Relaxed point defects in Ta3Ge (P42/n)

Each is one defect in a periodic cell, named by the atoms that it adds and removes. Nearby atoms may have rearranged, and its site needn't be the most stable one. Unless it was free, the lattice is the bulk crystal's, which may come from another functional.

Se in place of one Ge atom (Ge15SeTa48), relaxed in r2SCAN:
64
Lattice="0 0 10.4971 0 -10.2545 -5.2486 10.2545 0 5.2486" pbc="T T T"
Ta 2.715 -9.216 -2.767
Se 0.447 -7.96 -2.459
Ta 5.519 -9.621 -1.234
Ge 2.861 -9.782 -0.17
Ge 2.279 -5.594 -0.165
Ta 4.095 -7.507 0.147
Ta 1.046 -7.871 0.165
Ta 3.444 -3.573 1.144
Ta 1.696 -1.555 1.147
Ta 0.388 -4.495 1.236
Ta 9.64 -9.877 1.394
Ta 5.765 -5.508 1.389
Ta 6.686 -8.559 1.479
Ta 8.696 -6.802 1.47
Ta 2.746 -9.216 2.469
Ta 2.385 -6.162 2.474
Ge 5.608 -2.85 2.451
Ge 0.475 -7.984 2.801
Ge 4.658 -7.397 2.794
Ta 7.877 -4.093 2.777
Ta 1.559 -3.433 3.77
Ta 3.583 -1.685 3.767
Ta 4.5 -4.74 3.86
Ta 0.636 -0.403 3.873
Ta 5.516 -9.618 4.015
Ta 9.879 -5.744 4.011
Ta 8.559 -8.713 4.105
Ta 6.822 -6.686 4.109
Ge 2.854 -9.775 5.081
Ge 2.281 -5.595 5.08
Ta 6.168 -2.741 5.096
Ta 9.227 -2.389 5.097
Ta 1.035 -7.855 5.393
Ta 4.096 -7.507 5.401
Ge 7.984 -4.655 5.42
Ge 7.409 -0.475 5.427
Ta 3.444 -3.577 6.394
Ta 1.697 -1.55 6.398
Ta 0.388 -4.484 6.48
Ta 4.749 -0.63 6.486
Ta 9.629 -9.87 6.637
Ta 5.764 -5.514 6.638
Ta 6.692 -8.562 6.731
Ta 8.713 -6.811 6.735
Ta 2.393 -6.157 7.728
Ge 5.606 -2.85 7.701
Ge 9.785 -2.28 7.701
Ge 4.657 -7.41 8.039
Ta 7.872 -4.094 8.023
Ta 7.524 -1.032 8.03
Ta 1.554 -3.434 9.015
Ta 3.58 -1.686 9.022
Ta 4.496 -4.742 9.104
Ta 0.636 -0.381 9.114
Ta 9.873 -5.758 9.265
Ta 8.567 -8.708 9.36
Ta 6.821 -6.678 9.351
Ta 6.161 -2.738 10.342
Ta 9.23 -2.384 10.346
Ge 7.981 -4.646 10.664
Ge 7.403 -0.476 10.674
Ta 4.744 -0.62 11.739
Ge 9.784 -2.266 12.952
Ta 7.517 -1.03 13.279
